Relaxed crystal structures

HgTe3 (Im-3m), relaxed in r2SCAN+rVV10:
{"group": "Im-3m", "cell": {"a": 6.196}, "sites": [["Hg", "2a", 0, 0, 0], ["Te", "6b", 0, 0.5, 0.5]]}

CdTe3 (Im-3m), relaxed in r2SCAN+rVV10:
{"group": "Im-3m", "cell": {"a": 6.194}, "sites": [["Cd", "2a", 0, 0, 0], ["Te", "6b", 0, 0.5, 0.5]]}

AgTe3 (R-3m), relaxed in r2SCAN+rVV10:
{"group": "R-3m", "cell": {"a": 4.274, "c": 21.006}, "sites": [["Ag", "3a", 0, 0, 0], ["Te", "3b", 0, 0, 0.5], ["Te", "6c", 0, 0, 0.2598]]}

GeTe3 (P4/mmm), relaxed in r2SCAN+rVV10:
{"group": "P4/mmm", "cell": {"a": 4.36, "c": 6.197}, "sites": [["Ge", "1a", 0, 0, 0], ["Te", "1b", 0, 0, 0.5], ["Te", "1c", 0.5, 0.5, 0], ["Te", "1d", 0.5, 0.5, 0.5]]}
